Relaxed crystal structures

Pr5As2O10Cl (C2/m), relaxed in r2SCAN+rVV10:
{"group": "C2/m", "cell": {"a": 12.59, "b": 5.713, "c": 9.088, "beta": 116.91}, "sites": [["Pr", "2a", 0, 0, 0], ["Pr", "4i", 0.2509, 0, 0.8665], ["Pr", "4i", 0.5018, 0, 0.2945], ["As", "4i", 0.2159, 0, 0.3924], ["O", "4i", 0.3562, 0, 0.3933], ["O", "8j", 0.1202, 0.2536, 0.9166], ["O", "8j", 0.1422, 0.2327, 0.2498], ["Cl", "2c", 0, 0, 0.5]]}

PrB2O4Cl (P-1), relaxed in r2SCAN+rVV10:
{"group": "P-1", "cell": {"a": 4.206, "b": 6.557, "c": 8.053, "alpha": 82.09, "beta": 89.04, "gamma": 72.02}, "sites": [["Pr", "2i", 0.716, 0.0291, 0.2223], ["Cl", "2i", 0.3554, 0.7948, 0.4589], ["O", "2i", 0.337, 0.8473, 0.0796], ["O", "2i", 1.0177, 0.6263, 0.1823], ["O", "2i", 0.5968, 0.4617, 0.175], ["O", "2i", 0.1351, 0.2336, 0.2095], ["B", "2i", 0.3317, 0.6498, 0.1462], ["B", "2i", 0.9357, 0.4354, 0.1937]]}

PrOCl (P4/nmm), relaxed in r2SCAN+rVV10:
{"group": "P4/nmm", "origin": 2, "cell": {"a": 4.075, "c": 6.804}, "sites": [["Pr", "2c", 0.25, 0.25, 0.1764], ["Cl", "2c", 0.25, 0.25, 0.6282], ["O", "2a", 0.75, 0.25, 0]]}

Pr2B4O8ICl (P-1), relaxed in r2SCAN+rVV10:
{"group": "P-1", "cell": {"a": 4.218, "b": 6.611, "c": 16.916, "alpha": 82.43, "beta": 89.2, "gamma": 72.03}, "sites": [["Pr", "2i", 0.7157, 0.0396, 0.3425], ["Pr", "2i", 0.2846, 0.9731, 0.132], ["I", "2i", 0.3567, 0.7803, 0.4739], ["Cl", "2i", 0.6447, 0.2039, 0.0193], ["O", "2i", 0.3394, 0.8529, 0.276], ["O", "2i", 0.0176, 0.6327, 0.3194], ["O", "2i", 0.597, 0.4685, 0.3204], ["O", "2i", 0.1346, 0.2427, 0.3381], ["O", "2i", 0.6634, 0.1583, 0.1988], ["O", "2i", 0.9805, 0.3786, 0.1507], ["O", "2i", 0.4021, 0.5408, 0.1541], ["O", "2i", 0.8654, 0.7687, 0.1378], ["B", "2i", 0.3326, 0.656, 0.3061], ["B", "2i", 0.936, 0.4434, 0.3283], ["B", "2i", 0.6674, 0.3547, 0.1674], ["B", "2i", 0.0632, 0.568, 0.1454]]}

Pr2B4O8ICl (P1), relaxed in r2SCAN+rVV10:
{"group": "P1", "cell": {"a": 4.209, "b": 6.573, "c": 17.22, "alpha": 89.64, "beta": 90.16, "gamma": 72.41}, "sites": [["Pr", "1a", 0.675, 0.163, 0.3255], ["Pr", "1a", 0.2911, 0.0139, 0.1227], ["Pr", "1a", 1.0174, 0.5511, 0.6542], ["Pr", "1a", 0.6338, 0.3976, 0.8577], ["I", "1a", 0.3013, 0.9489, 0.4498], ["I", "1a", 0.5991, 0.4013, 0.5177], ["Cl", "1a", 0.7222, 0.1488, 0.006], ["Cl", "1a", 1.0148, 0.5852, 0.9624], ["O", "1a", 0.3109, 0.9524, 0.2591], ["O", "1a", 0.9791, 0.7494, 0.303], ["O", "1a", 0.5587, 0.5819, 0.3016], ["O", "1a", 0.0943, 0.3648, 0.3212], ["O", "1a", 0.6428, 0.2269, 0.1832], ["O", "1a", 0.9821, 0.4225, 0.1379], ["O", "1a", 0.4062, 0.5865, 0.1288], ["O", "1a", 0.868, 0.8105, 0.1309], ["O", "1a", 0.6602, 0.3368, 0.7146], ["O", "1a", 0.3228, 0.1414, 0.668], ["O", "1a", 0.8996, -0.0231, 0.6621], ["O", "1a", 0.4384, 0.7548, 0.6602], ["O", "1a", 0.9981, 0.6089, 0.7907], ["O", "1a", 0.3276, 0.8087, 0.8388], ["O", "1a", 0.7488, -0.0246, 0.8331], ["O", "1a", 0.2137, 0.1949, 0.8494], ["B", "1a", 0.2968, 0.7678, 0.2914], ["B", "1a", 0.8963, 0.5621, 0.3107], ["B", "1a", 0.6626, 0.4079, 0.1501], ["B", "1a", 0.0648, 0.6109, 0.1289], ["B", "1a", 0.6424, 0.1568, 0.6811], ["B", "1a", 0.2398, 0.9537, 0.6612], ["B", "1a", 1.0109, 0.7914, 0.8233], ["B", "1a", 0.4116, -0.0029, 0.8422]]}

PrB2O4Cl (P21), relaxed in r2SCAN+rVV10:
{"group": "P2_1", "cell": {"a": 4.194, "b": 16.163, "c": 6.532, "beta": 107.58}, "sites": [["Pr", "2a", 0.6357, 0.1311, 0.7644], ["Pr", "2a", 0.0175, 0.3488, 0.6149], ["Cl", "2a", 0.0676, 0.0066, 0.6317], ["Cl", "2a", 0.6406, 0.4597, 0.8074], ["O", "2a", 0.9874, 0.1965, 0.5513], ["O", "2a", 0.3296, 0.1465, 0.3578], ["O", "2a", 0.7534, 0.1369, 0.1923], ["O", "2a", 0.2134, 0.141, 0.968], ["O", "2a", 0.6506, 0.2757, 0.8238], ["O", "2a", 0.3207, 0.3286, 0.024], ["O", "2a", 0.9002, 0.3211, 0.1928], ["O", "2a", 0.4369, 0.3403, 0.4122], ["B", "2a", 0.0087, 0.1604, 0.3713], ["B", "2a", 0.4116, 0.1376, 0.1684], ["B", "2a", 0.6377, 0.311, 0.0072], ["B", "2a", 0.2378, 0.3319, 0.2137]]}

Pr2B4O8ICl (P1), relaxed in r2SCAN+rVV10:
{"group": "P1", "cell": {"a": 4.209, "b": 6.561, "c": 17.493, "alpha": 83.89, "beta": 84.38, "gamma": 72.49}, "sites": [["Pr", "1a", 0.543, 0.126, 0.332], ["Pr", "1a", 0.2344, 1.0063, 0.1334], ["Pr", "1a", 0.1133, 0.6374, 0.666], ["Pr", "1a", 0.6616, 0.4487, 0.8704], ["I", "1a", 0.0925, 0.9382, 0.464], ["I", "1a", 0.766, 0.467, 0.5384], ["Cl", "1a", 0.7009, 0.1658, 0.0198], ["Cl", "1a", 0.009, 0.6163, 0.9759], ["O", "1a", 0.2037, 0.9233, 0.271], ["O", "1a", 0.8507, 0.7189, 0.3195], ["O", "1a", 0.4279, 0.5508, 0.3216], ["O", "1a", 0.9668, 0.3306, 0.3229], ["O", "1a", 0.5653, 0.2099, 0.1931], ["O", "1a", 0.9223, 0.4122, 0.1466], ["O", "1a", 0.3478, 0.5803, 0.1399], ["O", "1a", 0.8076, 0.801, 0.1453], ["O", "1a", 0.7356, 0.4129, 0.7313], ["O", "1a", 0.4139, 0.2204, 0.6888], ["O", "1a", -0.007, 0.0561, 0.6844], ["O", "1a", 0.5335, 0.8413, 0.6675], ["O", "1a", 0.0425, 0.6723, 0.8034], ["O", "1a", 0.359, 0.8635, 0.8496], ["O", "1a", 0.7816, 0.0296, 0.848], ["O", "1a", 0.2421, 0.2457, 0.866], ["B", "1a", 0.1735, 0.7366, 0.306], ["B", "1a", 0.7672, 0.5293, 0.3234], ["B", "1a", 0.5988, 0.3964, 0.1592], ["B", "1a", 0.0067, 0.6027, 0.14], ["B", "1a", 0.7293, 0.236, 0.6999], ["B", "1a", 0.3333, 0.0361, 0.6781], ["B", "1a", 0.046, 0.8488, 0.8352], ["B", "1a", 0.4414, 0.0503, 0.8562]]}

PrBi2O4Cl (P4/mmm), relaxed in r2SCAN+rVV10:
{"group": "P4/mmm", "cell": {"a": 3.926, "c": 9.011}, "sites": [["Pr", "1a", 0, 0, 0], ["Bi", "2h", 0.5, 0.5, 0.285], ["O", "4i", 0, 0.5, 0.1657], ["Cl", "1b", 0, 0, 0.5]]}

K2PrCl5 (Pnma), relaxed in r2SCAN+rVV10:
{"group": "Pnma", "cell": {"a": 12.543, "b": 8.749, "c": 7.906}, "sites": [["Pr", "4c", 0.5074, 0.25, 0.08], ["K", "8d", 0.6718, 0.4944, 0.5523], ["Cl", "4c", 0.5057, 0.25, 0.4347], ["Cl", "4c", 0.7898, 0.25, 0.3318], ["Cl", "4c", 0.6838, 0.25, 0.8664], ["Cl", "8d", 0.5798, 0.5449, 0.1691]]}

Pr2B4O8ICl (P1), relaxed in r2SCAN+rVV10:
{"group": "P1", "cell": {"a": 4.213, "b": 6.6, "c": 8.481, "alpha": 82.1, "beta": 89.27, "gamma": 71.94}, "sites": [["Pr", "1a", 0.716, 0.04, 0.683], ["Pr", "1a", 0.278, 0.9807, 0.2595], ["I", "1a", 0.3767, 0.7564, 0.9362], ["Cl", "1a", 0.6579, 0.1894, 0.0239], ["O", "1a", 0.3371, 0.8549, 0.5467], ["O", "1a", 0.0168, 0.6323, 0.6317], ["O", "1a", 0.5971, 0.4675, 0.6341], ["O", "1a", 0.1348, 0.2409, 0.6777], ["O", "1a", 0.6599, 0.1597, 0.3935], ["O", "1a", 0.9746, 0.382, 0.2972], ["O", "1a", 0.3962, 0.5436, 0.3082], ["O", "1a", 0.859, 0.7727, 0.2756], ["B", "1a", 0.3316, 0.6565, 0.6052], ["B", "1a", 0.9358, 0.4427, 0.6527], ["B", "1a", 0.6624, 0.3574, 0.3324], ["B", "1a", 0.0567, 0.572, 0.2894]]}
